Relaxed structures: Be3CS

Biaxial strain was applied to Be3CS in the (0001) plane. Positive strain is tensile. Indices refer to the conventional cell of the ordered crystal (P3m1). The atoms and the rest of the lattice relaxed, so that the only stress is the imposed one.

Be3CS (P3m1), -1.2% biaxial strain in the (0001) plane, relaxed in PBE+D3(BJ) (VASP):
{"group": "P3m1", "cell": {"a": 3.085, "c": 5.988}, "sites": [["Be", "1b", "1/3", "2/3", 0.4751], ["Be", "1c", "2/3", "1/3", 0.2999], ["Be", "1c", "2/3", "1/3", 0.7345], ["C", "1a", 0, 0, 0.3795], ["S", "1b", "1/3", "2/3", 0.8634]]}

Be3CS (P3m1), -2.4% biaxial strain in the (0001) plane, relaxed in PBE+D3(BJ) (VASP) (doubtful):
{"group": "P3m1", "cell": {"a": 3.048, "c": 5.961}, "sites": [["Be", "1b", "1/3", "2/3", 0.4752], ["Be", "1c", "2/3", "1/3", 0.2959], ["Be", "1c", "2/3", "1/3", 0.7329], ["C", "1a", 0, 0, 0.3809], ["S", "1b", "1/3", "2/3", 0.8673]]}

Be3CS (P3m1), -3.6% biaxial strain in the (0001) plane, relaxed in PBE+D3(BJ) (VASP) (doubtful):
{"group": "P3m1", "cell": {"a": 3.01, "c": 5.9}, "sites": [["Be", "1b", "1/3", "2/3", 0.4748], ["Be", "1c", "2/3", "1/3", 0.2904], ["Be", "1c", "2/3", "1/3", 0.7318], ["C", "1a", 0, 0, 0.3818], ["S", "1b", "1/3", "2/3", 0.8734]]}

Be3CS (P3m1), -3.6% biaxial strain in the (0001) plane, other dimensions held, relaxed in PBE+D3(BJ) (VASP) (doubtful):
{"group": "P3m1", "cell": {"a": 3.01, "c": 6.007}, "sites": [["Be", "1b", "1/3", "2/3", 0.4754], ["Be", "1c", "2/3", "1/3", 0.295], ["Be", "1c", "2/3", "1/3", 0.731], ["C", "1a", 0, 0, 0.3823], ["S", "1b", "1/3", "2/3", 0.8686]]}
